Relaxed point defects in BiMg2O4 (C2/m)

Each is one defect in a periodic cell, named by the atoms that it adds and removes. Nearby atoms may have rearranged, and its site needn't be the most stable one. Unless it was free, the lattice is the bulk crystal's, which may come from another functional.

One O vacancy (Bi12Mg24O47), relaxed in r2SCAN:
83
Lattice="-1.6148 9.2887 -5.2842 1.6148 9.2887 5.2842 7.7577 0 -10.6451" pbc="T T T"
O 6.012 6.206 -12.084
O 6.012 12.372 -12.084
Mg 3.054 9.289 -11.067
Bi 7.7 3.025 -10.708
Bi 7.534 9.289 -10.736
Bi 7.7 15.553 -10.708
Mg 5.785 6.185 -9.903
Mg 5.785 12.392 -9.903
O 6.877 7.716 -9.299
O 6.877 10.862 -9.299
O 6.797 4.579 -9.197
O 3.663 9.289 -9.176
O 6.797 13.999 -9.197
O 3.967 6.201 -9.06
O 3.967 12.376 -9.06
O 6.867 1.515 -9.024
O 6.867 17.062 -9.024
Mg 8.523 7.759 -8.067
Mg 8.523 10.819 -8.067
Bi 5.889 3.09 -7.969
Mg 3.106 4.651 -7.967
Bi 5.795 9.289 -8.004
Mg 3.106 13.926 -7.967
Bi 5.889 15.488 -7.969
Mg 3.053 7.74 -7.934
Mg 3.053 10.838 -7.934
O 4.878 1.631 -6.866
O 7.642 6.194 -6.923
O 7.642 12.384 -6.923
O 4.878 16.947 -6.866
O 4.89 4.567 -6.765
O 4.89 14.01 -6.765
O 2.063 6.164 -6.748
O 7.711 9.289 -6.725
O 2.063 12.413 -6.748
O 2.245 9.289 -6.587
O 4.67 7.766 -6.544
O 4.67 10.812 -6.544
Mg 5.836 6.2 -6.039
Mg 5.836 12.378 -6.039
Mg 0.329 9.289 -5.92
Bi 3.865 3.083 -5.316
Bi 3.874 9.289 -5.29
Bi 3.865 15.494 -5.316
Mg 1.972 6.188 -4.647
Mg 7.47 9.289 -4.646
Mg 1.972 12.39 -4.647
O 3.086 7.765 -4.042
O 5.499 9.289 -3.961
O 3.086 10.812 -4.042
O 2.921 4.6 -3.85
O 0.143 6.101 -3.886
O 5.775 6.185 -3.901
O 5.775 12.392 -3.901
O 0.143 12.477 -3.886
O 2.921 13.977 -3.85
O 0.167 9.289 -3.772
O 2.85 1.575 -3.744
O 2.85 17.003 -3.744
Mg -0.564 7.558 -2.778
Mg -0.564 11.019 -2.778
Bi 1.942 3.114 -2.653
Mg 4.721 7.688 -2.707
Mg 4.721 10.89 -2.707
Bi 1.942 15.464 -2.653
Bi 2.02 9.289 -2.491
O 3.794 6.19 -1.587
O 3.794 12.387 -1.587
O 0.99 1.548 -1.546
O 0.943 4.565 -1.465
O 0.943 14.012 -1.465
O 0.99 17.029 -1.546
O 0.901 7.687 -1.38
O 0.901 10.89 -1.38
O 4.284 9.289 -1.128
Mg 1.971 6.159 -0.722
Mg 1.971 12.419 -0.722
Mg 3.464 9.289 0.758
O 1.457 9.289 1.212
O 1.838 6.198 1.418
O 1.838 12.379 1.418
Mg 0.818 4.698 2.56
Mg 0.818 13.879 2.56
